Relaxed surfaces of N4Ta9In3 (P63/mcm)

Miller indices refer to the conventional cell with roughly a = 5.3 Å, c = 40.0 Å. A slab's termination, or an adsorbate's site, needn't be the most stable one. Unless it was free, the lattice is the bulk crystal's, which may come from another functional.

A (0001) slab (12 In, 16 N and 36 Ta atoms), relaxed in r2SCAN:
64
Lattice="5.3176 0 0 -2.6588 4.6052 0 0 0 52.0562" pbc="T T F"
In 1.801 0 7.398
In -0.9 1.56 7.398
In 1.758 3.045 7.398
Ta 3.577 0 9.904
Ta 0.87 1.507 9.904
Ta -1.789 3.098 9.904
N 2.659 1.535 11.132
N 0 3.07 11.132
Ta 1.766 0 12.362
Ta -0.883 1.529 12.362
Ta 1.776 3.076 12.362
N 0 0 13.565
Ta 3.544 0 14.782
Ta 0.887 1.536 14.782
Ta -1.772 3.069 14.782
N 2.659 1.535 16.03
N 0 3.07 16.03
Ta 1.775 0 17.278
Ta -0.888 1.538 17.278
Ta 1.771 3.068 17.278
N 0 0 18.496
Ta 3.545 0 19.701
Ta 0.886 1.535 19.701
Ta -1.773 3.07 19.701
N 2.659 1.535 20.931
N 0 3.07 20.931
Ta 1.741 0 22.166
Ta -0.871 1.508 22.166
Ta 1.788 3.097 22.166
In 3.535 0 24.596
In 0.891 1.544 24.596
In -1.768 3.061 24.596
In 3.535 0 27.461
In 0.891 1.544 27.461
In -1.768 3.061 27.461
Ta 1.741 0 29.891
Ta -0.871 1.508 29.891
Ta 1.788 3.097 29.891
N 2.659 1.535 31.125
N 0 3.07 31.125
Ta 3.545 0 32.355
Ta 0.886 1.535 32.355
Ta -1.773 3.07 32.355
N 0 0 33.56
Ta 1.775 0 34.778
Ta -0.888 1.538 34.778
Ta 1.771 3.068 34.778
N 2.659 1.535 36.027
N 0 3.07 36.027
Ta 3.544 0 37.274
Ta 0.887 1.536 37.274
Ta -1.772 3.069 37.274
N 0 0 38.491
Ta 1.766 0 39.694
Ta -0.883 1.529 39.694
Ta 1.776 3.076 39.694
N 2.659 1.535 40.924
N 0 3.07 40.924
Ta 3.577 0 42.152
Ta 0.87 1.507 42.152
Ta -1.789 3.098 42.152
In 1.801 0 44.658
In -0.9 1.56 44.658
In 1.758 3.045 44.658
